Relaxed structures: amorphous Si65Al35 oxynitride with 50% N

A learned potential made each cell by melting and quenching, and DFT then relaxed it at 0 K.

A cell of the glass, with its volume free (Al14N30O30Si27), relaxed in r2SCAN+rVV10:
101
Lattice="10.4666 0 0 0 10.4666 0 0 0 10.4666" pbc="T T T"
Al 7.362 0.276 0.138
Si 0.016 1.526 0.094
O 8.072 3.77 0.095
N 0.466 3.146 0.448
Si 4.668 1.795 0.535
N 8.869 1.271 0.584
N 1.087 7.908 0.582
O 6.862 9.183 0.637
O 0.805 0.202 0.688
Al 2.521 9.831 0.73
N 6.33 1.639 0.822
Si 6.032 5.576 0.754
Si 8.031 8.097 0.786
N 3.768 8.368 0.779
O 4.078 3.241 0.874
N 7.475 6.508 0.928
Al 8.817 5.254 0.968
Si 3.239 4.567 1.062
Si 7.786 2.452 1.219
N 4.36 5.904 1.226
O 3.653 0.73 1.401
Al 0.362 9.177 1.733
O 6.332 4.435 1.848
Si 4.214 7.359 2.093
N 9.14 8.554 2.081
Al 0.658 3.74 2.194
O 9.822 5.032 2.418
N 2.32 4.45 2.461
O 1.847 9.703 2.596
O 5.615 7.635 2.805
N 7.982 2.974 2.896
Al 3.167 0.368 3.17
O 0.167 2.559 3.346
Si 6.532 3.811 3.303
O 5.274 2.779 3.436
O 3.133 6.973 3.421
Si 8.52 8.395 3.647
Si 2.502 5.403 3.798
N 7.129 9.346 4.008
N 4.14 9.586 3.999
Si 9.221 2.676 4.094
Si 5.577 8.72 4.069
Al 9.788 5.554 4.194
N 2.977 1.776 4.371
O 1.064 5.719 4.399
N 8.467 6.838 4.359
O 6.443 4.854 4.511
Si 4.251 2.874 4.666
O 8.823 1.368 4.862
N 3.654 4.656 4.984
Al 3.246 8.297 4.952
N 9.464 9.069 5.08
O 9.351 4.024 5.174
Al 7.951 10.421 5.188
Al 5.28 5.753 5.434
N 5.057 7.669 5.416
Si 2.193 1.672 5.881
Si 8.843 7.483 5.91
O 5.096 2.671 6.033
N 1.651 8.361 5.999
Si 0.368 9.527 6.043
N 0.822 0.721 6.176
O 1.72 3.236 6.193
O 6.91 0.438 6.481
N 10.017 6.39 6.5
Si 2.786 4.396 6.583
O 2.285 5.902 6.85
Si 1.098 6.987 6.923
Al 9.592 4.609 7.041
N 3.335 1.265 7.103
Al 5.941 7.789 7.101
N 7.757 8.084 7.097
O 5.552 6.025 7.18
Si 10.336 0.899 7.621
O 8.997 1.849 7.556
N 9.943 9.695 7.579
Si 7.446 1.308 7.699
Si 4.67 2.498 7.702
N 3.799 3.985 7.843
O 8.162 4.648 8.002
N 6.471 2.566 8.245
O 0.382 4.211 8.239
Si 8.542 9.024 8.3
Al 4.574 5.46 8.544
O 0.951 7.287 8.542
O 5.43 8.729 8.518
Si 3.257 0.6 8.592
O 7.679 10.444 8.819
O 0.603 1.37 8.98
Si 7.131 3.983 9.019
O 3.709 6.984 9.065
N 4.319 1.598 9.343
N 2.891 9.646 9.306
Si 4.176 8.53 9.497
N 5.902 4.948 9.666
Si 0.76 4.411 9.786
N 8.999 8.239 9.767
Si 0.007 7.388 9.863
N 2.239 5.105 10.25
O 10.087 5.732 10.217
Al 2.527 6.91 10.449

A cell of the glass, with its volume free (Al14N30O30Si27), relaxed in r2SCAN+rVV10:
101
Lattice="10.4614 0 0 0 10.4614 0 0 0 10.4614" pbc="T T T"
Al 5.46 1.14 0.047
N 3.514 1.193 0.048
O 2.42 5.736 0.118
Si 7.616 7.365 0.08
O 9.763 4.491 0.261
N 9.583 0.769 0.404
Si 2.555 2.487 0.501
Al 1.961 9.274 0.577
N 6.075 7.787 0.722
Si 8.335 10.079 0.732
N 3.491 8.124 0.837
N 6.844 0.361 1.129
N 0.892 7.867 1.132
O 1.035 2.466 1.166
Si 2.297 6.916 1.237
O 8.861 6.771 1.297
O 5.733 2.538 1.365
Si 4.787 3.919 1.435
Si 0.267 1.056 1.616
N 3.141 3.593 1.611
Si 9.11 5.068 1.574
O 1.63 0.011 1.812
O 7.717 4.45 2.02
Si 9.909 7.923 1.957
O 9.009 9.247 2.043
Al 4.935 8.273 2.17
Si 6.743 1.495 2.392
Al 1.596 4.348 2.509
N 5.251 4.949 2.607
O 10.218 4.959 2.76
N 2.289 6.165 2.828
O 4.612 9.879 2.789
O 8.227 2.01 2.871
N 0.101 0.981 3.313
Si 6.812 5.047 3.286
O 10.261 7.439 3.532
N 7.571 6.546 3.644
Al 4.055 5.818 3.695
N 4.877 7.383 3.747
Al 1.599 10.392 3.674
N 6.03 1.277 3.908
Si 9.174 1.508 4.107
O 1.622 3.75 4.138
Si 1.409 7.155 4.095
Si 5.393 10.187 4.184
N 2.095 8.701 4.269
Al 9.256 6.078 4.392
Si 6.371 7.463 4.538
O 6.601 9.098 4.486
N 6.793 4.2 4.764
O 2.148 1.121 4.994
O 8.661 0.32 5.103
O 9.688 2.639 5.134
Al 0.943 2.477 5.151
Al 6.05 2.607 5.183
O 3.547 5.102 5.179
N 1.017 6.141 5.441
Si 2.042 4.711 5.521
N 4.282 10.155 5.57
Si 3.112 8.867 5.671
O 4.442 2.428 5.777
O 6.301 6.678 5.999
Si 3.511 1.175 6.054
Si 7.146 5.234 6.134
N 8.786 5.722 6.081
O 3.75 7.519 6.315
Si 8.087 0.493 6.6
O 7.238 1.966 6.552
N 1.645 3.452 6.593
O 2.053 9.412 6.779
Al 10.169 6.418 7.032
N 7.249 9.633 7.215
N 6.437 4.383 7.517
N 3.033 1.3 7.709
N 10.203 8.191 7.662
Si 3.592 6.844 7.762
O 9.208 0.541 7.859
Si 1.935 2.611 7.998
O 3.354 5.208 7.964
Si 6.995 2.839 8.074
Si 1.286 8.73 8.063
Al 5.926 10.388 8.114
Al 8.76 9.128 8.225
O 10.247 5.348 8.403
O 2.196 7.386 8.367
N 6.075 1.615 8.834
O 0.715 2.074 8.837
N 8.454 3.163 8.891
Al 6.065 5.509 8.919
N 4.874 6.941 8.867
Si 3.179 0.242 9.092
Al 9.56 1.709 9.213
Si 9.024 4.754 9.245
N 4.657 9.699 9.225
N 1.753 9.798 9.338
O 2.555 3.423 9.456
Si 3.323 4.887 9.555
N 7.705 5.934 9.603
N 8.284 8.844 9.987
Si 4.811 8.152 10.056
O 4.847 4.53 10.215

A cell of the glass, with its volume free (Al14N30O30Si27), relaxed in r2SCAN+rVV10:
101
Lattice="10.4567 0 0 0 10.4567 0 0 0 10.4567" pbc="T T T"
N 5.322 2.701 0.149
N 10.164 7.039 0.217
O 10.295 1.395 0.266
N 4.664 6.66 0.404
N 8.891 9.489 0.508
Si 9.585 2.749 0.884
Si 10.321 10.279 0.914
N 6.157 10.386 0.88
N 2.539 3.334 0.991
N 3.337 9.052 1.074
Al 6.479 1.681 1.172
Al 5.818 5.437 1.224
O 7.715 4.949 1.284
Si 4.128 2.812 1.394
O 8.157 2.238 1.531
Si 4.617 10.135 1.521
N 1.166 5.579 1.59
Si 4.124 7.651 1.641
Si 10.435 6.798 1.932
N 3.97 1.18 2.1
Si 1.511 4.013 2.148
N 0.065 2.993 2.323
N 4.843 4.124 2.338
N 0.489 0.017 2.486
O 5.102 8.789 2.537
Si 7.838 5.57 2.781
O 9.234 6.347 2.903
N 6.464 6.455 2.859
O 3.625 6.74 2.857
N 0.917 7.693 3.016
O 6.423 1.834 3.107
Si 0.197 1.52 3.375
Al 8.048 2.509 3.391
Al 2.129 6.408 3.609
Si 0.853 9.225 3.633
Al 3.111 0.821 3.737
N 2.314 4.442 3.742
Al 6.233 8.032 3.666
O 8.111 4.263 3.815
Si 4.185 4.384 3.866
O 2.558 9.475 3.963
N 9.113 1.244 4.12
N 1.631 1.816 4.25
Si 5.562 1.635 4.486
O 4.628 0.343 4.604
O 4.364 2.792 4.6
N 7.362 9.179 4.618
Si 1.551 3.392 5.007
Si 8.785 10.188 4.95
O 0.029 3.873 5.111
N 10.395 9.49 5.053
Si 3.347 8.622 5.242
O 2.791 7.009 5.283
N 5.065 7.988 5.307
Al 9.053 4.755 5.38
N 4.608 5.056 5.39
O 6.673 2.07 5.574
O 9.375 6.389 5.906
Si 4.401 6.537 6.145
Si 6.466 8.901 6.092
Al 4.216 3.481 6.448
N 2.35 3.449 6.472
O 7.82 4.293 6.459
O 8.282 10.381 6.515
N 2.696 9.264 6.598
Al 0.883 9.59 6.638
Si 7.027 3.004 6.93
O 7.314 7.745 7.046
O 5.662 9.876 7.048
O 3.736 1.438 7.076
O 1.106 0.819 7.234
Si 8.896 7.103 7.239
Si 2.248 2.022 7.382
Al 4.014 10.195 7.506
N 5.57 3.304 7.676
O 8.095 2.179 7.834
N 4.707 6.735 7.844
O 10.017 8.199 7.806
Si 8.291 0.595 7.986
O 8.452 6.207 8.54
O 9.698 0.15 8.576
Al 6.49 6.803 8.662
O 7.225 0.061 9.039
N 1.931 2.268 9.015
Al 0.731 0.904 9.127
O 3.491 9.838 9.106
Si 5.339 3.841 9.275
N 3.732 4.562 9.252
Si 3.859 6.312 9.345
O 1.171 4.824 9.485
N 2.354 7.218 9.642
Al 9.91 8.582 9.613
N 6.414 5.122 9.65
Si 2.339 3.703 9.756
O 6.929 8.058 9.823
Al 8.229 5.082 9.973
Si 2.546 8.949 10.041
N 0.972 9.67 10.123
O 9.361 3.766 10.153
Si 1.157 6.182 10.346
Si 7.269 9.541 10.365

A cell of the glass, with its volume free (Al14N30O30Si27), relaxed in r2SCAN+rVV10:
101
Lattice="10.3752 0 0 0 10.3752 0 0 0 10.3752" pbc="T T T"
N 10.142 8.871 0.034
Si 4.152 9.868 0.089
Si 9.541 4.857 0.378
N 5.77 10.328 0.351
Al 9.017 10.234 0.513
O 0.079 6.182 0.632
O 9.713 1.56 0.793
O 5.867 4.742 0.912
Si 0.131 7.699 1.234
N 4.001 2.885 1.289
N 3.17 0.061 1.409
Si 2.731 1.786 1.493
Si 2.618 6.298 1.509
Al 5.932 6.726 1.53
N 1.841 7.859 1.598
Si 6.448 0.656 1.707
O 7.965 0.032 1.91
N 6.72 2.33 1.914
N 9.256 4.147 1.924
Si 5.415 3.504 2.011
O 4.232 6.612 2.047
Al 8.628 2.373 2.15
O 7.446 6.057 2.392
Si 2.502 9.231 2.469
N 1.618 2.237 2.692
N 9.58 7.953 2.655
O 6.264 8.066 2.697
N 2.194 5.351 2.811
O 5.616 0.186 3.114
Si 8.46 5.037 3.199
N 1.104 9.943 3.181
Al 7.878 7.581 3.39
N 5.002 4.313 3.537
Al 3.818 5.715 3.557
Si 0.757 1.171 3.687
Al 1.536 3.919 3.652
N 9.385 1.565 3.782
Si 0.243 8.616 3.835
N 3.497 8.629 3.777
Al 5.334 8.933 3.93
O 7.902 3.819 4.134
O 4.326 1.968 4.539
O 10.371 3.98 4.526
O 8.562 6.225 4.472
Si 5.557 1.011 4.564
Al 8.345 0.214 4.735
Si 9.146 2.992 4.864
Si 4.29 3.544 4.912
O 7.069 8.883 4.853
O 9.597 9.346 4.905
N 7.022 1.554 4.984
N 2.627 3.685 5.146
N 1.094 7.753 5.085
Si 2.777 7.995 5.216
O 1.08 1.441 5.272
O 3.823 6.496 5.273
O 5.012 10.137 5.467
Si 1.935 2.516 6.197
O 6.338 6.409 6.197
Al 8.104 6.143 6.267
Al 10.139 8.254 6.318
N 4.992 4.129 6.393
Si 7.42 1.719 6.632
N 8.821 2.734 6.582
Si 4.861 5.87 6.552
O 3.11 8.779 6.581
N 8.099 0.101 6.699
Si 7.294 8.89 6.668
N 8.5 7.772 6.901
Al 3.998 10.229 6.953
N 2.839 1.396 7.164
O 0.974 3.389 7.21
O 9.248 5.202 7.179
Si 9.837 3.798 7.656
O 0.143 9.293 7.703
N 6.2 1.845 7.807
Si 5.362 3.359 7.899
N 5.978 9.083 7.86
Al 9.307 0.184 8.036
N 4.325 6.592 8.005
O 0.047 1.335 8.641
O 6.39 4.443 8.593
Si 2.557 1.147 8.808
O 4.061 3.331 8.815
O 1.598 7.459 8.767
Si 5.354 7.771 8.875
Al 6.359 0.312 8.975
O 4.095 0.464 9.041
Si 0.886 8.87 9.121
Si 3.084 6.905 9.201
O 1.901 10.091 9.305
O 8.132 0.159 9.373
N 10.029 3.763 9.475
N 3.977 8.304 9.82
Si 0.248 2.255 9.946
Si 6.654 5.322 9.903
O 8.213 5.397 10.088
N 6.227 6.94 10.059
N 1.999 2.202 10.175
Al 3.258 3.823 10.235
N 2.855 5.626 10.318
